Relaxed point defects in GeO2 (P42/mnm)

Each is one defect in a periodic cell, named by the atoms that it adds and removes. Nearby atoms may have rearranged, and its site needn't be the most stable one. Unless it was free, the lattice is the bulk crystal's, which may come from another functional.

One O vacancy (Ge32O63), relaxed in HSE06:
95
Lattice="0 8.8179 -5.7239 8.8179 8.8179 -11.4478 0 -17.6358 0" pbc="T T T"
O 8.002 0.876 -15.777
O 7.96 5.279 -15.737
O 7.963 9.673 -15.737
O 7.955 14.077 -15.74
O 7.475 -1.343 -14.328
O 7.475 3.052 -14.319
O 7.475 7.475 -14.291
O 7.475 11.87 -14.301
O 7.96 -3.539 -12.882
Ge 6.618 -2.2 -12.877
O 7.963 0.855 -12.883
Ge 6.616 2.208 -12.882
O 7.955 5.259 -12.88
Ge 6.584 6.584 -12.902
Ge 6.605 11.036 -12.874
O 8.002 9.694 -12.842
O 7.445 -5.738 -11.448
Ge 8.807 -4.386 -11.448
O 5.757 -3.061 -11.448
O 7.472 -1.346 -11.448
Ge 4.432 -0.011 -11.448
O 5.769 1.352 -11.448
O 7.475 3.057 -11.448
Ge 4.427 4.427 -11.448
Ge 8.816 4.402 -11.448
O 5.753 5.753 -11.448
O 7.426 7.426 -11.448
Ge 8.698 8.698 -11.448
O 5.768 10.155 -11.448
Ge 6.605 -6.6 -10.021
O 5.248 -5.274 -10.015
O 3.544 -3.57 -10.015
Ge 6.618 -2.2 -10.018
O 5.279 -0.858 -10.014
O 3.565 0.832 -10.034
Ge 6.616 2.208 -10.014
O 5.289 3.568 -10.005
O 3.568 5.289 -10.005
Ge 6.584 6.584 -9.993
O 5.259 7.955 -10.016
O 3.559 9.673 -10.013
Ge 4.41 -8.819 -8.584
O 5.772 -7.475 -8.593
Ge 4.382 -4.436 -8.579
O 5.752 -3.066 -8.602
O 3.052 -1.343 -8.595
Ge 4.41 -0.001 -8.588
O 5.772 1.342 -8.579
O 3.04 3.04 -8.625
Ge 4.382 4.382 -8.593
O 5.752 5.752 -8.57
O 3.052 7.475 -8.577
O 3.04 -5.778 -8.546
O 5.279 -9.676 -7.158
O 5.289 -5.25 -7.167
O 3.568 -3.529 -7.167
Ge 2.208 -2.202 -7.158
O 5.259 -0.863 -7.156
O 3.559 0.855 -7.159
Ge 2.206 2.206 -7.173
O 5.248 3.544 -7.157
O 3.544 5.248 -7.157
Ge 2.218 6.605 -7.15
O 3.565 -7.986 -7.138
Ge 2.175 -6.643 -7.058
O 3.08 -10.191 -5.724
O 3.129 -5.689 -5.724
O 1.352 -3.049 -5.724
O 3.057 -1.343 -5.724
Ge 0.007 0.007 -5.724
Ge 4.402 -0.002 -5.724
O 1.353 1.353 -5.724
O 3.055 3.055 -5.724
Ge 4.405 4.405 -5.724
O 1.337 5.768 -5.724
Ge 2.175 -6.643 -4.39
Ge 2.218 -11.031 -4.297
O 0.876 -9.633 -4.329
O 0.832 -5.253 -4.31
Ge 2.208 -2.202 -4.29
O 0.855 -0.854 -4.289
Ge 2.206 2.206 -4.275
O 0.855 3.559 -4.289
Ge -0.001 -13.226 -2.86
O 1.342 -11.864 -2.869
Ge 0.014 -8.804 -2.863
O 1.344 -7.474 -2.871
Ge -0.001 -4.408 -2.864
O 1.342 -3.046 -2.855
Ge 0.014 0.014 -2.861
O 1.344 1.344 -2.853
O 0.832 -14.071 -1.414
O 0.855 -9.672 -1.435
O 0.855 -5.259 -1.435
O 0.876 -0.816 -1.395
